Relaxed structures from a DFT study of an adlayer of CH3O on Mo(111)

They can include metastable forms and reference structures, such as a clean host or a free molecule. Learned potentials proposed many of the starting structures, and made any amorphous part.

A slab (C18H54Mo84O18), relaxed in rev-vdW-DF2 with the first 42 atoms held:
174
Lattice="11.7814 0 0 -5.8907 10.203 0 0 0 27.5" pbc="T T F"
Mo 9.257 0.486 6
Mo 1.683 1.943 6
Mo 5.891 3.401 6
Mo -1.683 4.859 6
Mo 2.525 6.316 6
Mo 6.732 7.774 6
Mo -0.841 9.231 6
Mo 6.732 0.972 6.909
Mo -0.841 2.429 6.909
Mo 3.366 3.887 6.909
Mo 7.574 5.344 6.909
Mo 0 6.802 6.909
Mo 4.208 8.26 6.909
Mo -3.366 9.717 6.909
Mo 0 0 7.818
Mo 4.208 1.458 7.818
Mo 8.415 2.915 7.818
Mo 0.842 4.373 7.818
Mo 5.049 5.83 7.818
Mo -2.525 7.288 7.818
Mo 1.683 8.745 7.818
Mo 9.257 0.486 8.727
Mo 1.683 1.943 8.727
Mo 5.891 3.401 8.727
Mo -1.683 4.859 8.727
Mo 2.525 6.316 8.727
Mo 6.732 7.774 8.727
Mo -0.841 9.231 8.727
Mo 6.732 0.972 9.636
Mo -0.841 2.429 9.636
Mo 3.366 3.887 9.636
Mo 7.574 5.344 9.636
Mo 0 6.802 9.636
Mo 4.208 8.26 9.636
Mo -3.366 9.717 9.636
Mo 0 0 10.545
Mo 4.208 1.458 10.545
Mo 8.415 2.915 10.545
Mo 0.842 4.373 10.545
Mo 5.049 5.83 10.545
Mo -2.525 7.288 10.545
Mo 1.683 8.745 10.545
Mo 9.256 0.473 11.45
Mo 1.693 1.952 11.452
Mo 5.884 3.397 11.453
Mo -1.696 4.892 11.469
Mo 2.535 6.292 11.483
Mo 6.757 7.777 11.498
Mo -0.858 9.22 11.464
Mo 6.719 0.957 12.345
Mo -0.854 2.464 12.312
Mo 4.236 8.221 12.342
Mo 3.402 3.887 12.381
Mo 7.566 5.343 12.395
Mo -0.011 6.8 12.37
Mo -3.366 9.705 12.366
Mo 8.374 2.924 13.231
Mo 0.021 0.047 13.281
Mo 4.199 1.438 13.349
Mo 0.815 4.374 13.276
Mo 5.101 5.778 13.34
Mo 1.668 8.7 13.265
Mo -2.543 7.332 13.402
Mo 9.299 0.467 14.055
Mo 1.674 1.978 14.103
Mo 5.929 3.372 14.224
Mo -1.704 4.918 14.222
Mo 2.536 6.284 14.17
Mo -0.866 9.2 14.184
Mo 6.754 7.679 14.268
Mo 4.203 8.301 14.813
Mo 6.848 0.76 14.992
Mo -0.976 2.473 14.959
Mo 0.055 6.814 15.046
Mo 3.282 3.895 15.138
Mo -3.523 9.892 15.094
Mo 7.669 5.342 15.223
Mo 8.337 2.749 15.841
Mo 0.82 4.211 15.779
Mo 0.026 0.494 16.131
O 5.874 8.599 16.061
O 5.02 3.596 16.185
Mo 5.135 5.625 16.16
H 6.127 1.604 16.345
O -2.187 5.927 16.261
Mo 4.533 0.781 16.384
H 2.918 8.388 16.446
Mo -2.458 7.997 16.599
O 1.602 9.913 16.724
H 4.451 7.282 16.776
H 3.617 10.1 16.802
O -0.051 2.522 16.916
O 0.883 7.226 16.894
O 2.343 3.698 17.043
C 2.839 9.366 17.02
O 6.945 5.122 17.137
C 5.455 7.756 17.121
O -3.036 9.997 17.145
H 2.315 5.822 17.236
C 4.96 2.707 17.305
H -1.955 4.158 17.292
C -1.758 5.222 17.439
Mo -0.006 8.919 17.44
H 6.325 7.185 17.485
H 1.931 1.533 17.64
H -0.68 5.394 17.598
O 8.278 2.339 17.687
H 5.936 2.704 17.793
C 1.69 6.5 17.816
H 5.049 8.341 17.945
O 11.291 0.039 18.012
H 4.23 3.071 18.029
O 4.404 5.571 17.994
O -3.831 7.54 17.987
H 2.883 9.079 18.082
C 2.266 0.63 18.164
O 5.172 0.346 18.308
C -0.473 2.674 18.299
H -2.301 5.589 18.31
H 10.295 2.296 18.402
H 2.335 7.198 18.353
O -1.349 7.876 18.395
C 2.315 3.757 18.488
C 7.112 4.846 18.532
H 1.426 0.132 18.633
H -0.405 3.718 18.623
H 1.06 5.986 18.555
H 8.04 4.298 18.692
H 3.108 4.405 18.846
H 3.026 0.882 18.905
H 0.215 2.113 18.936
H 2.483 2.769 18.927
H 1.364 4.138 18.872
H 6.269 4.256 18.904
H 7.883 0.794 19.009
C 7.969 1.891 18.991
H 7.154 5.779 19.095
O 1.103 8.883 19.118
H 6.735 8.638 19.232
H 7.022 2.327 19.341
C 4.53 6.048 19.32
C -4.092 8.097 19.253
C 4.969 10.192 19.344
H 5.319 6.808 19.436
H 9.973 0.607 19.526
H -3.31 8.79 19.594
H 4.708 9.155 19.643
C 5.085 0.681 19.697
H 8.75 2.227 19.697
H 3.576 6.497 19.65
C -1.368 7.267 19.688
H 4.905 1.769 19.843
H -0.558 6.503 19.79
H -2.316 6.741 19.828
H -0.133 0.334 20.045
H 4.756 5.185 19.994
H -4.188 7.312 20.027
H 4.287 0.087 20.173
H 6.036 0.413 20.171
O 0.267 4.987 20.22
H 1.278 7.239 20.435
C 1.381 8.338 20.39
H -1.275 8.043 20.459
O 4.879 3.451 20.654
H 2.422 8.601 20.662
H -1.049 3.491 20.869
C -0.524 4.43 21.197
H 0.727 8.77 21.171
H 3.027 4.128 21.331
H 3.272 2.37 21.425
C 3.814 3.352 21.514
H -1.342 5.115 21.544
H 0.047 4.16 22.114
H 4.103 3.446 22.586

A slab (C18H54Mo84O18), relaxed in rev-vdW-DF2 with the first 42 atoms held:
174
Lattice="11.7814 0 0 -5.8907 10.203 0 0 0 27.5" pbc="T T F"
Mo 9.257 0.486 6
Mo 1.683 1.943 6
Mo 5.891 3.401 6
Mo -1.683 4.859 6
Mo 2.525 6.316 6
Mo 6.732 7.774 6
Mo -0.841 9.231 6
Mo 6.732 0.972 6.909
Mo -0.841 2.429 6.909
Mo 3.366 3.887 6.909
Mo 7.574 5.344 6.909
Mo 0 6.802 6.909
Mo 4.208 8.26 6.909
Mo -3.366 9.717 6.909
Mo 0 0 7.818
Mo 4.208 1.458 7.818
Mo 8.415 2.915 7.818
Mo 0.842 4.373 7.818
Mo 5.049 5.83 7.818
Mo -2.525 7.288 7.818
Mo 1.683 8.745 7.818
Mo 9.257 0.486 8.727
Mo 1.683 1.943 8.727
Mo 5.891 3.401 8.727
Mo -1.683 4.859 8.727
Mo 2.525 6.316 8.727
Mo 6.732 7.774 8.727
Mo -0.841 9.231 8.727
Mo 6.732 0.972 9.636
Mo -0.841 2.429 9.636
Mo 3.366 3.887 9.636
Mo 7.574 5.344 9.636
Mo 0 6.802 9.636
Mo 4.208 8.26 9.636
Mo -3.366 9.717 9.636
Mo 0 0 10.545
Mo 4.208 1.458 10.545
Mo 8.415 2.915 10.545
Mo 0.842 4.373 10.545
Mo 5.049 5.83 10.545
Mo -2.525 7.288 10.545
Mo 1.683 8.745 10.545
Mo 1.693 1.935 11.446
Mo -0.852 9.227 11.446
Mo 9.251 0.468 11.466
Mo 5.896 3.408 11.462
Mo -1.692 4.878 11.457
Mo 2.539 6.309 11.485
Mo 6.73 7.776 11.497
Mo -0.845 2.432 12.309
Mo 6.752 0.976 12.356
Mo 3.403 3.895 12.388
Mo 7.57 5.363 12.385
Mo 0.009 6.775 12.374
Mo 4.215 8.222 12.405
Mo -3.376 9.696 12.354
Mo 11.769 0.004 13.307
Mo 4.245 1.439 13.287
Mo 8.403 2.919 13.253
Mo 0.843 4.339 13.262
Mo 5.088 5.814 13.345
Mo 1.654 8.726 13.279
Mo -2.563 7.332 13.356
Mo 1.72 1.924 14.081
Mo -0.823 9.185 14.081
Mo 9.291 0.512 14.164
Mo 6.011 3.405 14.249
Mo -1.7 4.841 14.158
Mo 2.524 6.29 14.274
Mo 6.724 7.764 14.297
Mo 4.107 8.236 14.935
Mo -0.912 2.451 14.962
Mo -0.046 6.727 14.976
Mo 6.827 0.869 15.105
Mo 3.348 3.813 15.1
Mo -3.435 9.846 15.102
Mo 7.712 5.4 15.166
Mo 4.381 1.203 15.786
Mo 0.903 4.095 15.759
Mo 8.394 2.892 15.902
Mo 5.178 5.816 16.038
O -2.009 5.956 16.142
O 2.682 9.685 16.067
Mo 0.249 0.473 16.161
O 5.094 3.783 16.166
O 5.742 8.626 16.209
O 1.569 6.986 16.36
Mo -2.033 8.052 16.501
Mo 0.662 8.794 16.697
H 9.938 0.8 16.845
O -0.004 2.518 16.917
O 2.486 3.503 17.012
O 6.954 5.279 17.084
O -2.491 10.057 17.064
C 9.253 0.03 17.229
O 6.03 0.541 17.205
H -0.601 5.012 17.313
H 6.261 6.994 17.343
H -2.233 4.336 17.433
C -1.667 5.263 17.354
H 2.3 5.356 17.352
C 5.247 3.201 17.462
C 5.877 8.007 17.487
H 4.526 2.37 17.568
H 6.274 2.873 17.578
C 1.654 6.197 17.558
O 8.321 2.748 17.818
O 4.259 5.83 17.812
H 3.891 9.447 17.764
H 8.553 0.531 17.887
H 0.657 5.935 17.929
O -3.24 7.624 18.046
H 4.928 8.045 18.026
H 6.684 8.485 18.025
O 0.351 0.221 18.133
O -0.688 8.21 18.066
H 4.95 3.915 18.217
H -1.859 5.893 18.216
C -0.501 2.654 18.269
H 2.133 6.817 18.314
O 1.848 8.735 18.35
H 10.369 2.076 18.352
C 2.38 3.378 18.434
C 3.234 0.214 18.453
C 7.146 5.241 18.499
C 6.157 0.777 18.638
H 3.497 1.264 18.595
H -0.688 3.692 18.561
H 2.202 0.044 18.741
H 1.957 2.397 18.665
H 8.202 5.18 18.745
H 1.698 4.142 18.843
H 7.205 0.901 18.882
H 3.348 3.464 18.949
H 6.622 4.393 18.942
H 6.734 6.145 18.946
H 5.603 1.655 19.012
H 0.235 2.264 18.963
H -1.969 9.814 19.038
C 8.444 2.728 19.242
C 4.286 5.942 19.212
H -0.102 10.094 19.153
C -0.478 7.64 19.376
C 11.744 0.052 19.469
H -1.059 6.715 19.539
H 0.569 7.372 19.492
C -3.354 7.659 19.455
H 8.867 1.76 19.574
H 9.126 3.532 19.593
H 3.251 6.024 19.596
H 4.832 6.843 19.56
H 10.809 0.587 19.709
H 7.456 2.842 19.717
H 4.723 5.052 19.713
H -4.416 7.805 19.732
C 2.205 8.935 19.685
H 5.698 9.189 19.721
H 3.091 9.599 19.752
H -3.016 6.721 19.929
H -2.806 8.48 19.93
O -1.339 4.916 20.103
H -0.738 8.384 20.145
H 0.742 0.44 20.156
O 5.002 3.012 20.192
H 2.487 7.982 20.174
H 1.414 9.393 20.306
H 0.145 3.797 21.06
H 3.224 2.635 21.224
C -0.52 4.692 21.184
H 4.454 1.342 21.314
C 4.333 2.458 21.256
H 0.178 5.548 21.387
H -1.078 4.532 22.137
H 4.674 2.846 22.243
